Relaxed crystal structures

TlBi3O4Cl2 (Amm2), relaxed in r2SCAN:
{"group": "Amm2", "cell": {"a": 5.579, "b": 5.562, "c": 12.982}, "sites": [["Tl", "2a", 0, 0, 0], ["Bi", "2a", 0, 0, 0.2806], ["Bi", "2b", 0.5, 0, 0.4537], ["Bi", "2b", 0.5, 0, 0.781], ["O", "8f", 0.2608, 0.2395, 0.3673], ["Cl", "2a", 0, 0, 0.655], ["Cl", "2b", 0.5, 0, 0.1415]]}

TlBrO3 (R3m), relaxed in r2SCAN:
{"group": "R3m", "cell": {"a": 6.138, "c": 8.171}, "sites": [["Tl", "3a", 0, 0, 0], ["Br", "3a", 0, 0, 0.4907], ["O", "9b", 0.1428, -0.1428, 0.4064]]}

TlGeBr3 (R3c), relaxed in r2SCAN:
{"group": "R3c", "cell": {"a": 7.641, "c": 21.252}, "sites": [["Tl", "6a", 0, 0, 0.275], ["Ge", "6a", 0, 0, -0.0057], ["Br", "18b", 0.0869, 0.3196, 0.0551]]}

TlSnCl3 (R3c), relaxed in r2SCAN:
{"group": "R3c", "cell": {"a": 7.577, "c": 20.835}, "sites": [["Tl", "6a", 0, 0, 0.306], ["Sn", "6a", 0, 0, 0.0098], ["Cl", "18b", 0.0475, 0.3084, 0.0772]]}

TlBi3O4I2 (Amm2), relaxed in r2SCAN:
{"group": "Amm2", "cell": {"a": 5.731, "b": 5.714, "c": 14.243}, "sites": [["Tl", "2a", 0, 0, 0], ["Bi", "2a", 0, 0, 0.3051], ["Bi", "2b", 0.5, 0, 0.4575], ["Bi", "2b", 0.5, 0, 0.8056], ["O", "8f", 0.2635, 0.2365, 0.3804], ["I", "2a", 0, 0, 0.6629], ["I", "2b", 0.5, 0, 0.149]]}

NaBi(TeO3)2 (R3), relaxed in r2SCAN:
{"group": "R3", "cell": {"a": 6.046, "c": 17.395}, "sites": [["Na", "3a", 0, 0, 0.784], ["Bi", "3a", 0, 0, 0.3806], ["Te", "3a", 0, 0, 0.0707], ["Te", "3a", 0, 0, 0.5992], ["O", "9b", 0.0659, 0.3025, 0.1238], ["O", "9b", 0.7544, 1.0344, 0.6555]]}

TlSb3O4I2 (Amm2), relaxed in r2SCAN:
{"group": "Amm2", "cell": {"a": 5.546, "b": 5.531, "c": 14.655}, "sites": [["Tl", "2a", 0, 0, 0], ["Sb", "2a", 0, 0, 0.2924], ["Sb", "2b", 0.5, 0, 0.4295], ["Sb", "2b", 0.5, 0, 0.791], ["O", "8f", 0.2661, 0.2337, 0.3611], ["I", "2a", 0, 0, 0.6541], ["I", "2b", 0.5, 0, 0.1349]]}
